Relaxed crystal structures

KReO4 (I41/amd), relaxed in r2SCAN:
{"group": "I4_1/amd", "origin": 2, "cell": {"a": 8.004, "c": 7.233}, "sites": [["K", "4a", 0, 0.75, 0.125], ["Re", "4b", 0, 0.25, 0.375], ["O", "16h", 0, 0.0754, 0.2344]]}

PbMoO4 (I41/amd), relaxed in r2SCAN:
{"group": "I4_1/amd", "origin": 2, "cell": {"a": 7.722, "c": 6.895}, "sites": [["Pb", "4a", 0, 0.75, 0.125], ["Mo", "4b", 0, 0.25, 0.375], ["O", "16h", 0, 0.0694, 0.217]]}

PbMoO4 (I41/amd), relaxed in HSE06:
{"group": "I4_1/amd", "origin": 2, "cell": {"a": 7.757, "c": 6.897}, "sites": [["Pb", "4a", 0, 0.75, 0.125], ["Mo", "4b", 0, 0.25, 0.375], ["O", "16h", 0, 0.0713, 0.2184]]}

PbWO4 (I41/amd), relaxed in r2SCAN:
{"group": "I4_1/amd", "origin": 2, "cell": {"a": 7.742, "c": 6.943}, "sites": [["Pb", "4a", 0, 0.75, 0.125], ["W", "4b", 0, 0.25, 0.375], ["O", "16h", 0, 0.0683, 0.2178]]}

InVO4 (I41/amd), relaxed in r2SCAN:
{"group": "I4_1/amd", "origin": 2, "cell": {"a": 6.807, "c": 6.33}, "sites": [["In", "4a", 0, 0.75, 0.125], ["V", "4b", 0, 0.25, 0.375], ["O", "16h", 0, 0.0551, 0.2051]]}
